Relaxed structures from a DFT study of As substituting for Si at the Σ5 (310)[001] symmetric tilt grain boundary in diamond-cubic Si

They can include metastable forms and reference structures, such as a clean host or a free molecule. Learned potentials proposed many of the starting structures, and made any amorphous part.

A periodic cell (AsSi143, charge +1), relaxed in r2SCAN:
144
Lattice="5.4442 8.6081 0 -5.4442 8.6081 0 0 0 31.271" pbc="T T T"
Si -0.728 3.428 0.378
Si -0.727 12.033 0.38
Si -2.534 10.484 0.901
Si 2.911 10.484 0.901
Si -1.741 5.469 0.979
Si -1.735 14.077 0.979
Si -0.312 7.246 1.682
Si -0.307 15.855 1.683
Si 1.071 3.026 1.882
Si 1.072 11.631 1.887
Si -1.617 9.034 2.547
Si 3.832 9.037 2.544
Si 2.347 4.776 2.732
Si 2.344 13.386 2.736
Si 1.024 6.522 3.496
Si 1.023 15.134 3.505
Si -0.256 2.083 3.561
Si -0.264 10.69 3.564
Si -3.007 8.224 4.311
Si 2.437 8.215 4.299
Si -1.656 3.845 4.354
Si -1.658 12.457 4.358
Si -0.314 5.601 5.198
Si -0.318 14.209 5.208
Si -4.348 9.893 5.281
Si 1.115 9.895 5.27
Si -1.681 7.305 6.066
Si 3.774 7.335 6.056
Si -2.998 11.631 6.105
Si 2.442 11.641 6.104
Si 1.041 4.742 6.924
Si -0.319 9.04 6.918
Si 1.057 13.364 6.924
Si 5.164 9.014 6.968
Si 2.45 6.413 7.793
Si -3.034 6.459 7.815
Si -1.643 10.771 7.828
Si 3.812 10.759 7.795
Si -0.288 3.89 8.669
Si -4.387 8.161 8.703
As 1.056 8.162 8.703
Si -0.289 12.515 8.654
Si -1.685 5.579 9.548
Si -3.008 9.888 9.522
Si 2.477 9.938 9.547
Si -1.673 14.2 9.58
Si 1.095 3.019 10.352
Si 1.078 11.645 10.353
Si -0.309 15.918 10.424
Si -0.355 7.287 10.471
Si 2.435 4.686 11.325
Si -1.664 9.085 11.275
Si 3.792 9.054 11.286
Si 2.441 13.304 11.326
Si -0.258 2.224 12.07
Si 1.037 6.385 12.141
Si -0.255 10.834 12.08
Si 1.022 14.995 12.132
Si -3.097 8.131 12.9
Si 2.344 8.14 12.909
Si -1.618 3.875 13.088
Si -1.619 12.487 13.091
Si -4.374 9.885 13.749
Si 1.07 9.89 13.757
Si -0.315 5.667 13.952
Si -0.309 14.274 13.953
Si -1.739 7.445 14.658
Si 3.708 7.442 14.66
Si -2.536 11.036 14.734
Si 2.912 11.037 14.737
Si -0.729 9.487 15.259
Si 4.719 9.485 15.258
Si 0.729 5.184 16.027
Si 0.728 13.79 16.029
Si 1.733 3.14 16.629
Si -2.915 6.735 16.552
Si 2.53 6.736 16.552
Si 1.734 11.748 16.631
Si 0.308 1.362 17.337
Si 0.308 9.971 17.337
Si -1.073 5.586 17.528
Si -1.072 14.193 17.53
Si -3.828 8.183 18.2
Si 1.616 8.183 18.2
Si -2.347 3.835 18.383
Si -2.348 12.442 18.382
Si -1.028 2.087 19.152
Si 0.255 6.527 19.21
Si -1.028 10.696 19.152
Si 0.255 15.135 19.211
Si 1.653 4.763 20.006
Si -2.437 9 19.96
Si 3.007 9 19.96
Si 1.654 13.372 20.007
Si 0.316 3.006 20.854
Si -1.1 7.328 20.928
Si 4.344 7.328 20.929
Si 0.316 11.615 20.854
Si -3.773 9.895 21.714
Si 1.671 9.895 21.714
Si -2.443 5.587 21.752
Si 3.001 5.586 21.751
Si -1.062 3.857 22.569
Si -5.157 8.202 22.61
Si 0.287 8.202 22.61
Si -1.062 12.465 22.569
Si -3.812 6.456 23.454
Si 1.632 6.456 23.454
Si -2.416 10.76 23.454
Si 3.028 10.761 23.454
Si 0.287 4.71 24.297
Si -1.062 9.056 24.339
Si 4.382 9.056 24.339
Si 0.287 13.319 24.297
Si 1.671 3.017 25.194
Si -2.443 7.326 25.156
Si 3.001 7.326 25.155
Si 1.671 11.626 25.194
Si -1.1 5.585 25.979
Si -1.1 14.193 25.979
Si 0.315 1.298 26.054
Si 0.315 9.907 26.054
Si -2.437 3.913 26.948
Si -3.791 8.149 26.9
Si 1.653 8.149 26.901
Si -2.437 12.521 26.948
Si 0.255 6.386 27.696
Si 0.255 14.994 27.696
Si -1.027 2.218 27.756
Si -1.027 10.826 27.756
Si -2.348 9.078 28.524
Si 3.097 9.079 28.524
Si 1.616 4.73 28.708
Si 1.615 13.338 28.708
Si -1.072 7.327 29.377
Si 4.372 7.328 29.377
Si 0.308 2.942 29.571
Si 0.309 11.55 29.572
Si -3.709 9.773 30.277
Si 1.735 9.773 30.278
Si -2.914 6.178 30.355
Si 2.531 6.177 30.356
Si -4.716 7.73 30.878
Si 0.728 7.73 30.878

A periodic cell (AsSi143, charge +1), relaxed in r2SCAN:
144
Lattice="5.4442 8.6081 0 -5.4442 8.6081 0 0 0 31.271" pbc="T T T"
Si -0.728 3.427 0.378
Si -0.728 12.034 0.378
Si -2.535 10.484 0.901
Si 2.912 10.483 0.901
Si -1.738 5.469 0.978
Si -1.738 14.077 0.978
Si -0.31 7.246 1.682
Si -0.311 15.853 1.686
Si 1.069 3.026 1.883
Si 1.072 11.632 1.881
Si -1.617 9.034 2.545
Si 3.831 9.037 2.55
Si 2.344 4.778 2.731
Si 2.346 13.383 2.732
Si 1.023 6.524 3.5
Si 1.029 15.13 3.503
Si -0.256 2.086 3.566
Si -0.257 10.688 3.557
Si -3.007 8.22 4.309
Si 2.437 8.217 4.306
Si -1.655 12.451 4.349
Si -1.658 3.853 4.359
Si -0.314 5.607 5.206
Si -0.331 14.215 5.199
Si -4.344 9.888 5.283
Si 1.096 9.886 5.273
Si -1.68 7.321 6.064
Si 3.771 7.33 6.065
Si -3.006 11.644 6.095
Si 2.449 11.614 6.106
Si 1.052 4.751 6.927
Si 1.096 13.382 6.883
Si -0.27 9.002 6.965
Si 5.158 9.018 6.965
Si -3.019 6.467 7.828
Si 2.414 6.455 7.796
Si -1.67 10.715 7.791
Si 3.815 10.763 7.815
Si -0.286 3.899 8.662
Si -4.386 8.168 8.695
Si 1.059 8.152 8.711
As -0.284 12.504 8.664
Si -3.005 9.891 9.541
Si 2.45 9.878 9.508
Si -1.67 5.589 9.562
Si -1.711 14.245 9.585
Si 1.09 3.025 10.349
Si -0.315 7.306 10.427
Si 1.127 11.603 10.401
Si -0.299 15.93 10.427
Si 2.431 4.683 11.334
Si -1.659 9.057 11.277
Si 3.781 9.069 11.276
Si 2.442 13.32 11.325
Si -0.256 2.22 12.071
Si 1.024 6.393 12.131
Si -0.279 10.826 12.082
Si 1.02 15 12.14
Si -3.099 8.137 12.905
Si 2.346 8.136 12.9
Si -1.617 3.874 13.085
Si -1.62 12.49 13.098
Si 1.074 9.89 13.749
Si -4.376 9.888 13.753
Si -0.308 5.664 13.949
Si -0.312 14.278 13.957
Si -1.736 7.443 14.656
Si 3.703 7.446 14.659
Si -2.538 11.035 14.737
Si 2.91 11.04 14.736
Si -0.728 9.487 15.255
Si 4.715 9.488 15.259
Si 0.727 5.181 16.027
Si 0.728 13.793 16.03
Si 1.733 3.14 16.632
Si -2.913 6.737 16.551
Si 2.528 6.735 16.552
Si 1.733 11.75 16.63
Si 0.307 1.363 17.338
Si 0.308 9.972 17.335
Si -1.073 5.585 17.53
Si -1.074 14.195 17.53
Si -3.829 8.183 18.2
Si 1.615 8.183 18.199
Si -2.348 3.835 18.383
Si -2.348 12.443 18.384
Si -1.029 2.088 19.153
Si 0.254 6.527 19.211
Si -1.028 10.696 19.151
Si 0.254 15.136 19.211
Si 1.653 4.764 20.007
Si -2.438 9 19.96
Si 3.006 9 19.96
Si 1.653 13.372 20.007
Si 0.315 3.007 20.854
Si -1.101 7.328 20.928
Si 4.343 7.328 20.929
Si 0.315 11.614 20.853
Si -3.773 9.896 21.714
Si 1.671 9.895 21.714
Si -2.444 5.587 21.752
Si 3.001 5.587 21.752
Si -1.063 3.857 22.569
Si -5.158 8.203 22.61
Si 0.286 8.202 22.61
Si -1.063 12.465 22.568
Si -3.813 6.457 23.454
Si 1.631 6.457 23.454
Si -2.417 10.761 23.454
Si 3.027 10.761 23.454
Si 0.286 4.711 24.297
Si -1.063 9.056 24.339
Si 4.381 9.056 24.339
Si 0.286 13.319 24.297
Si 1.671 3.018 25.194
Si -2.444 7.326 25.156
Si 3 7.326 25.156
Si 1.67 11.626 25.194
Si -1.101 5.585 25.979
Si -1.101 14.193 25.979
Si 0.315 1.298 26.054
Si 0.315 9.906 26.054
Si -2.438 3.913 26.948
Si -3.792 8.149 26.901
Si 1.653 8.149 26.901
Si -2.438 12.521 26.948
Si 0.254 6.385 27.696
Si 0.254 14.994 27.697
Si -1.028 2.217 27.756
Si -1.028 10.825 27.756
Si -2.348 9.078 28.524
Si 3.096 9.078 28.524
Si 1.615 4.73 28.708
Si 1.615 13.338 28.708
Si -1.073 7.327 29.377
Si 4.372 7.327 29.378
Si 0.308 2.942 29.57
Si 0.308 11.55 29.571
Si -3.711 9.772 30.278
Si 1.735 9.772 30.278
Si -2.914 6.177 30.355
Si 2.53 6.177 30.355
Si -4.716 7.729 30.881
Si 0.727 7.73 30.878

A periodic cell (AsSi143, charge +1), relaxed in r2SCAN:
144
Lattice="5.4442 8.6081 0 -5.4442 8.6081 0 0 0 31.271" pbc="T T T"
Si -0.728 3.425 0.376
Si -0.727 12.033 0.38
Si -2.537 10.485 0.897
Si 2.911 10.481 0.899
Si -1.741 5.467 0.976
Si -1.736 14.078 0.978
Si -0.311 7.243 1.677
Si -0.308 15.857 1.685
Si 1.069 3.025 1.881
Si 1.075 11.631 1.885
Si -1.619 9.031 2.537
Si 3.828 9.039 2.55
Si 2.346 4.776 2.73
Si 2.347 13.385 2.734
Si 1.02 6.521 3.495
Si 1.025 15.129 3.504
Si -0.255 2.085 3.564
Si -0.279 10.695 3.552
Si -3.013 8.23 4.3
Si 2.443 8.201 4.31
Si -1.662 3.844 4.359
Si -1.658 12.464 4.358
Si -0.298 5.592 5.207
Si 1.127 9.918 5.234
Si -0.315 14.215 5.208
Si -4.354 9.888 5.285
Si -1.71 7.276 6.049
Si 3.775 7.324 6.072
Si -3.005 11.63 6.093
Si 2.45 11.643 6.126
Si 1.059 4.745 6.94
Si 1.059 13.369 6.924
As -0.284 9.017 6.971
Si 5.158 9.015 6.973
Si 2.425 6.446 7.806
Si -3.03 6.458 7.839
Si -1.67 10.806 7.844
Si 3.815 10.759 7.82
Si -0.286 3.895 8.669
Si -4.393 8.162 8.707
Si -0.27 12.519 8.67
Si 1.096 8.139 8.752
Si -3.006 9.877 9.54
Si 2.449 9.908 9.529
Si -1.674 5.583 9.57
Si -1.68 14.2 9.57
Si 1.099 3.026 10.352
Si -0.331 7.307 10.436
Si 1.095 11.635 10.362
Si -0.314 15.915 10.429
Si 2.437 4.693 11.326
Si -1.656 9.07 11.286
Si 3.786 9.06 11.276
Si 2.437 13.305 11.329
Si -0.256 2.219 12.069
Si 1.028 6.391 12.132
Si -0.258 10.833 12.078
Si 1.023 14.997 12.135
Si -3.101 8.135 12.904
Si 2.346 8.138 12.902
Si -1.614 3.876 13.085
Si -1.618 12.487 13.09
Si -4.375 9.888 13.752
Si 1.071 9.889 13.754
Si -0.311 5.668 13.949
Si -0.311 14.275 13.953
Si -1.738 7.444 14.657
Si 3.706 7.444 14.657
Si -2.536 11.037 14.734
Si 2.912 11.038 14.734
Si -0.728 9.487 15.257
Si 4.716 9.486 15.257
Si 0.729 5.184 16.025
Si 0.727 13.791 16.027
Si 1.734 3.141 16.628
Si -2.915 6.736 16.55
Si 2.53 6.736 16.55
Si 1.735 11.749 16.628
Si 0.308 1.363 17.335
Si 0.308 9.972 17.335
Si -1.073 5.586 17.527
Si -1.073 14.194 17.529
Si -3.829 8.183 18.198
Si 1.615 8.183 18.198
Si -2.348 3.835 18.381
Si -2.348 12.443 18.381
Si -1.028 10.696 19.15
Si -1.028 2.088 19.15
Si 0.254 6.527 19.209
Si 0.254 15.136 19.21
Si 1.653 4.764 20.005
Si -2.438 9 19.958
Si 3.006 9.001 19.958
Si 1.653 13.372 20.005
Si 0.315 3.006 20.852
Si -1.101 7.328 20.926
Si 4.344 7.328 20.927
Si 0.315 11.615 20.852
Si -2.444 5.587 21.75
Si 3 5.587 21.75
Si -3.773 9.895 21.712
Si 1.671 9.896 21.712
Si -1.063 3.857 22.567
Si -5.158 8.202 22.608
Si 0.286 8.202 22.608
Si -1.063 12.466 22.567
Si -3.813 6.457 23.452
Si 1.631 6.457 23.452
Si -2.417 10.761 23.452
Si 3.027 10.761 23.452
Si 0.286 4.71 24.295
Si -1.063 9.056 24.337
Si 4.381 9.056 24.337
Si 0.286 13.319 24.296
Si 1.671 3.017 25.192
Si -2.444 7.326 25.154
Si 3 7.326 25.154
Si 1.67 11.626 25.192
Si -1.101 5.585 25.977
Si -1.101 14.193 25.977
Si 0.315 1.298 26.051
Si 0.315 9.907 26.052
Si -2.438 3.913 26.946
Si -3.792 8.149 26.898
Si 1.652 8.149 26.899
Si -2.438 12.521 26.946
Si 0.254 6.385 27.694
Si 0.254 14.994 27.694
Si -1.029 2.217 27.753
Si -1.028 10.826 27.755
Si -2.348 9.078 28.522
Si 3.096 9.078 28.522
Si 1.615 4.73 28.706
Si 1.614 13.338 28.706
Si -1.074 7.326 29.375
Si 4.371 7.328 29.376
Si 0.307 2.942 29.568
Si 0.308 11.549 29.571
Si -3.711 9.773 30.274
Si 1.734 9.771 30.276
Si -2.916 6.178 30.354
Si 2.531 6.176 30.354
Si -4.718 7.732 30.878
Si 0.728 7.729 30.875

A periodic cell (AsSi143, charge +1), relaxed in r2SCAN:
144
Lattice="5.4442 8.6081 0 -5.4442 8.6081 0 0 0 31.271" pbc="T T T"
Si -0.726 3.427 0.377
Si -0.726 12.034 0.377
Si -2.533 10.483 0.898
Si 2.913 10.483 0.901
Si -1.738 5.469 0.977
Si -1.737 14.076 0.981
Si -0.309 7.244 1.681
Si -0.312 15.856 1.684
Si 1.072 3.023 1.881
Si 1.074 11.634 1.88
Si -1.616 9.033 2.542
Si 3.828 9.038 2.552
Si 2.342 4.775 2.736
Si 2.348 13.385 2.733
Si 1.024 6.525 3.501
Si 1.024 15.13 3.497
Si -0.255 2.089 3.563
Si -0.257 10.686 3.554
Si -3.006 8.215 4.302
Si 2.435 8.216 4.312
Si -1.639 12.458 4.35
Si -1.657 3.849 4.36
Si -0.31 5.603 5.205
Si -0.316 14.22 5.205
Si -4.353 9.872 5.281
Si 1.101 9.902 5.272
Si -1.693 7.31 6.066
Si 3.768 7.325 6.067
Si 2.45 11.631 6.11
Si -3.037 11.653 6.061
Si 1.05 4.763 6.943
Si -0.254 8.967 6.949
Si 1.061 13.36 6.91
Si 5.151 9.017 6.97
Si -3.028 6.448 7.825
Si 2.416 6.465 7.81
As -1.639 10.761 7.817
Si 3.808 10.761 7.817
Si -0.294 3.896 8.665
Si -4.394 8.15 8.692
Si 1.061 8.162 8.725
Si -0.254 12.554 8.685
Si 2.449 9.89 9.524
Si -1.677 5.588 9.567
Si -3.037 9.868 9.574
Si -1.693 14.211 9.568
Si 1.091 3.041 10.354
Si -0.317 7.301 10.43
Si 1.101 11.619 10.362
Si -0.311 15.918 10.429
Si 2.438 4.698 11.333
Si -1.64 9.063 11.284
Si 3.786 9.064 11.275
Si 2.435 13.306 11.322
Si -0.256 2.216 12.072
Si 1.023 6.391 12.137
Si -0.257 10.835 12.081
Si 1.023 14.996 12.134
Si -3.103 8.138 12.899
Si 2.347 8.136 12.902
Si -1.618 3.875 13.083
Si -1.617 12.488 13.093
Si -4.373 9.89 13.754
Si 1.073 9.887 13.754
Si -0.312 5.665 13.95
Si -0.31 14.277 13.953
Si -1.738 7.445 14.654
Si 3.706 7.445 14.658
Si -2.534 11.038 14.736
Si 2.912 11.037 14.734
Si -0.727 9.486 15.257
Si 4.717 9.486 15.258
Si 0.727 5.183 16.026
Si 0.728 13.791 16.028
Si -2.915 6.737 16.548
Si 1.734 3.141 16.63
Si 2.529 6.736 16.55
Si 1.735 11.749 16.628
Si 0.308 1.364 17.336
Si 0.309 9.972 17.336
Si -1.073 5.587 17.528
Si -1.073 14.194 17.529
Si -3.829 8.184 18.198
Si 1.616 8.183 18.198
Si -2.348 3.836 18.382
Si -2.348 12.443 18.383
Si -1.028 2.089 19.151
Si 0.254 6.528 19.21
Si -1.028 10.696 19.151
Si 0.254 15.136 19.21
Si 1.653 4.764 20.006
Si -2.437 9.001 19.959
Si 3.007 9.001 19.959
Si 1.653 13.373 20.006
Si 0.315 3.007 20.853
Si -1.1 7.328 20.927
Si 4.344 7.329 20.927
Si 0.315 11.615 20.853
Si -3.773 9.896 21.712
Si 1.671 9.896 21.713
Si -2.443 5.587 21.751
Si 3.001 5.587 21.751
Si -1.063 3.857 22.568
Si -5.157 8.203 22.609
Si 0.287 8.202 22.609
Si -1.063 12.466 22.568
Si -3.813 6.456 23.453
Si 1.632 6.457 23.453
Si -2.417 10.761 23.453
Si 3.027 10.761 23.453
Si 0.287 4.71 24.296
Si -1.063 9.056 24.338
Si 4.381 9.056 24.338
Si 0.287 13.319 24.296
Si 1.671 3.017 25.193
Si -2.444 7.326 25.155
Si 3.001 7.326 25.155
Si 1.671 11.626 25.193
Si -1.1 5.584 25.978
Si -1.101 14.193 25.978
Si 0.315 1.298 26.053
Si 0.315 9.906 26.053
Si -2.438 3.912 26.947
Si -3.791 8.149 26.9
Si 1.653 8.149 26.9
Si -2.437 12.521 26.947
Si 0.254 6.385 27.696
Si 0.254 14.993 27.696
Si -1.028 2.216 27.755
Si -1.028 10.825 27.755
Si -2.348 9.078 28.523
Si 3.096 9.077 28.524
Si 1.615 4.729 28.707
Si 1.616 13.338 28.707
Si -1.073 7.327 29.377
Si 4.371 7.326 29.378
Si 0.308 2.941 29.569
Si 0.309 11.55 29.57
Si -3.71 9.772 30.276
Si 1.735 9.772 30.278
Si -2.915 6.177 30.355
Si 2.529 6.176 30.357
Si -4.717 7.73 30.879
Si 0.728 7.73 30.878

A periodic cell (AsSi143, charge +1), relaxed in r2SCAN:
144
Lattice="5.4442 8.6081 0 -5.4442 8.6081 0 0 0 31.271" pbc="T T T"
Si -0.729 3.428 0.378
Si -0.726 12.036 0.378
Si -2.533 10.485 0.899
Si 2.909 10.485 0.901
Si -1.741 5.471 0.978
Si -1.738 14.078 0.975
Si -0.313 7.248 1.68
Si -0.311 15.854 1.681
Si 1.071 3.025 1.88
Si 1.072 11.636 1.884
Si -1.618 9.036 2.546
Si 3.833 9.038 2.546
Si 2.347 4.775 2.729
Si 2.346 13.388 2.738
Si 1.025 6.522 3.492
Si 1.022 15.139 3.502
Si -0.256 2.086 3.561
Si -0.256 10.688 3.559
Si -3.007 8.222 4.311
Si 2.423 8.225 4.299
Si -1.654 3.846 4.361
Si -1.658 12.45 4.35
Si -0.319 5.618 5.197
Si -0.307 14.192 5.206
Si -4.352 9.89 5.28
Si 1.1 9.898 5.28
Si 3.81 7.345 6.021
Si -1.682 7.323 6.07
Si -2.984 11.62 6.106
Si 2.445 11.635 6.107
Si 1.027 4.707 6.908
Si 1.067 13.362 6.929
Si -0.289 9.014 6.952
Si 5.166 9.026 6.984
Si -3.025 6.457 7.817
As 2.421 6.457 7.817
Si -1.634 10.753 7.825
Si 3.81 10.768 7.81
Si -0.289 3.899 8.683
Si -4.378 8.159 8.705
Si 1.027 8.206 8.727
Si -0.278 12.495 8.651
Si -2.999 9.887 9.527
Si 2.46 9.901 9.529
Si -1.682 5.59 9.564
Si -1.634 14.177 9.614
Si 1.099 3.015 10.354
Si -0.319 7.295 10.437
Si 1.092 11.631 10.355
Si -0.308 15.938 10.429
Si 2.422 4.688 11.335
Si -1.654 9.067 11.273
Si 3.785 9.071 11.284
Si 2.437 13.299 11.324
Si -0.256 2.225 12.076
Si 1.024 6.392 12.142
Si -0.256 10.827 12.073
Si 1.021 14.99 12.133
Si -3.098 8.133 12.896
Si 2.346 8.138 12.906
Si -1.619 3.877 13.089
Si -1.612 12.483 13.088
Si -4.373 9.885 13.75
Si 1.07 9.888 13.754
Si -0.313 5.665 13.955
Si -0.311 14.275 13.953
Si -1.741 7.442 14.656
Si 3.706 7.442 14.659
Si -2.536 11.036 14.733
Si 2.911 11.036 14.736
Si -0.73 9.485 15.257
Si 4.718 9.485 15.257
Si 0.727 5.182 16.029
Si 0.727 13.789 16.028
Si 1.734 3.14 16.628
Si -2.916 6.735 16.551
Si 2.529 6.735 16.552
Si 1.733 11.747 16.629
Si 0.308 1.362 17.336
Si 0.306 9.97 17.336
Si -1.075 5.585 17.529
Si -1.074 14.193 17.53
Si -3.83 8.182 18.199
Si 1.614 8.182 18.199
Si -2.349 3.834 18.383
Si -2.349 12.442 18.382
Si -1.029 2.087 19.151
Si 0.253 6.527 19.211
Si -1.029 10.695 19.151
Si 0.253 15.135 19.211
Si 1.652 4.763 20.006
Si -2.439 9 19.959
Si 3.005 9 19.959
Si 1.652 13.372 20.006
Si 0.314 3.006 20.853
Si -1.102 7.328 20.928
Si 4.342 7.328 20.927
Si 0.314 11.614 20.853
Si -3.775 9.895 21.713
Si 1.67 9.895 21.713
Si -2.445 5.587 21.751
Si 2.999 5.587 21.751
Si -1.064 3.857 22.568
Si -5.159 8.202 22.609
Si 0.286 8.202 22.609
Si -1.064 12.465 22.568
Si -3.814 6.457 23.453
Si 1.63 6.457 23.453
Si -2.418 10.76 23.453
Si 3.026 10.761 23.453
Si 0.285 4.711 24.296
Si -1.064 9.056 24.338
Si 4.38 9.056 24.338
Si 0.285 13.319 24.296
Si 1.67 3.018 25.193
Si -2.445 7.327 25.154
Si 2.999 7.327 25.155
Si 1.669 11.626 25.193
Si -1.102 5.585 25.977
Si -1.102 14.193 25.978
Si 0.314 1.299 26.052
Si 0.314 9.907 26.053
Si -2.439 3.913 26.946
Si -3.793 8.15 26.899
Si 1.652 8.15 26.9
Si -2.439 12.521 26.947
Si 0.253 6.386 27.695
Si 0.253 14.994 27.695
Si -1.029 2.218 27.754
Si -1.029 10.826 27.755
Si -2.35 9.079 28.523
Si 3.095 9.079 28.523
Si 1.613 4.731 28.706
Si 1.614 13.339 28.706
Si -1.075 7.328 29.376
Si 4.37 7.328 29.376
Si 0.306 2.943 29.57
Si 0.308 11.551 29.57
Si -3.711 9.774 30.276
Si 1.734 9.773 30.277
Si -2.916 6.178 30.355
Si 2.529 6.178 30.354
Si -4.717 7.732 30.877
Si 0.727 7.731 30.876

A periodic cell (AsSi143, charge +1), relaxed in r2SCAN:
144
Lattice="5.4442 8.6081 0 -5.4442 8.6081 0 0 0 31.271" pbc="T T T"
Si -0.727 3.427 0.384
Si -0.728 12.034 0.384
Si -2.532 10.483 0.907
Si 2.912 10.483 0.907
Si -1.737 5.469 0.985
Si -1.737 14.077 0.984
Si -0.31 7.246 1.69
Si -0.31 15.854 1.69
Si 1.072 3.024 1.887
Si 1.072 11.632 1.887
Si -1.616 9.035 2.554
Si 3.828 9.035 2.553
Si 2.347 4.776 2.739
Si 2.346 13.383 2.74
Si 1.026 6.523 3.506
Si 1.026 15.131 3.506
Si -0.257 2.082 3.566
Si -0.256 10.691 3.567
Si -3.008 8.218 4.314
Si 2.436 8.218 4.313
Si -1.655 3.846 4.363
Si -1.654 12.455 4.363
Si -0.317 5.604 5.208
Si -0.315 14.212 5.21
Si -4.345 9.891 5.283
Si 1.1 9.89 5.283
Si -1.672 7.323 6.068
Si 3.772 7.324 6.067
Si -3.003 11.632 6.107
Si 2.442 11.631 6.109
Si 1.059 4.753 6.923
Si 1.063 13.362 6.925
Si -0.288 9.016 6.964
Si 5.156 9.017 6.965
Si -3.026 6.459 7.811
Si 2.414 6.458 7.806
Si -1.633 10.761 7.807
Si 3.812 10.762 7.812
Si -0.289 3.902 8.654
Si -4.381 8.164 8.692
Si 1.061 8.162 8.693
Si -0.288 12.506 8.65
Si -3 9.892 9.511
Si 2.438 9.892 9.513
Si -1.674 14.198 9.544
Si -1.672 5.596 9.556
Si 1.098 3.024 10.332
Si 1.096 11.634 10.336
Si -0.312 7.318 10.414
Si -0.318 15.916 10.402
Si 2.44 4.695 11.299
Si -1.658 9.071 11.26
Si 3.803 9.073 11.252
Si 2.435 13.302 11.309
Si -0.252 2.23 12.055
Si 1.02 6.375 12.119
Si -0.254 10.833 12.055
Si 1.027 15.01 12.104
Si 2.311 8.164 12.841
Si -3.09 8.134 12.888
Si -1.617 3.88 13.068
Si -1.638 12.475 13.072
Si -4.367 9.887 13.726
Si 1.058 9.896 13.755
Si -0.315 5.669 13.938
Si -0.269 14.223 13.925
Si -1.741 7.442 14.649
As 3.701 7.446 14.641
Si -2.538 11.031 14.73
Si 2.897 11.053 14.72
Si -0.735 9.482 15.258
Si 4.729 9.545 15.252
Si 0.715 5.17 16.01
Si 0.734 13.797 16.031
Si -2.907 6.741 16.549
Si 1.726 3.13 16.62
Si 2.522 6.703 16.594
Si 1.734 11.747 16.628
Si 0.298 9.976 17.331
Si 0.302 1.35 17.355
Si -1.07 5.586 17.527
Si -1.065 14.173 17.537
Si -3.824 8.174 18.204
Si 1.615 8.202 18.204
Si -2.349 3.837 18.382
Si -2.362 12.429 18.386
Si -1.033 2.09 19.16
Si 0.259 6.525 19.207
Si -1.028 10.693 19.156
Si 0.255 15.132 19.218
Si 1.654 4.763 20.013
Si -2.438 8.999 19.965
Si 3.007 9.002 19.97
Si 1.656 13.369 20.011
Si 0.314 3.007 20.86
Si -1.094 7.33 20.929
Si 4.344 7.326 20.934
Si 0.314 11.614 20.859
Si -3.773 9.895 21.719
Si 1.669 9.896 21.722
Si -2.439 5.588 21.754
Si 3.001 5.586 21.758
Si -1.062 3.858 22.575
Si -5.157 8.202 22.615
Si 0.287 8.202 22.617
Si -1.062 12.465 22.575
Si -3.81 6.457 23.457
Si 1.632 6.456 23.46
Si -2.417 10.761 23.46
Si 3.028 10.761 23.46
Si 0.287 4.711 24.304
Si -1.063 9.056 24.345
Si 4.382 9.056 24.344
Si 0.289 13.32 24.302
Si 1.672 3.018 25.201
Si -2.443 7.326 25.162
Si 3.002 7.326 25.161
Si 1.672 11.626 25.201
Si -1.1 5.585 25.985
Si -1.099 14.193 25.984
Si 0.316 1.298 26.059
Si 0.315 9.907 26.059
Si -3.791 8.149 26.906
Si 1.654 8.149 26.906
Si -2.437 3.913 26.955
Si -2.436 12.521 26.954
Si 0.255 6.386 27.702
Si 0.255 14.994 27.702
Si -1.027 2.218 27.762
Si -1.027 10.826 27.762
Si -2.347 9.079 28.529
Si 3.097 9.079 28.529
Si 1.616 4.731 28.714
Si 1.615 13.338 28.715
Si -1.073 7.328 29.382
Si 4.372 7.327 29.381
Si 0.309 2.942 29.578
Si 0.309 11.549 29.578
Si -3.708 9.772 30.284
Si 1.736 9.773 30.284
Si -2.913 6.178 30.362
Si 2.531 6.178 30.361
Si -4.717 7.73 30.884
Si 0.727 7.73 30.884
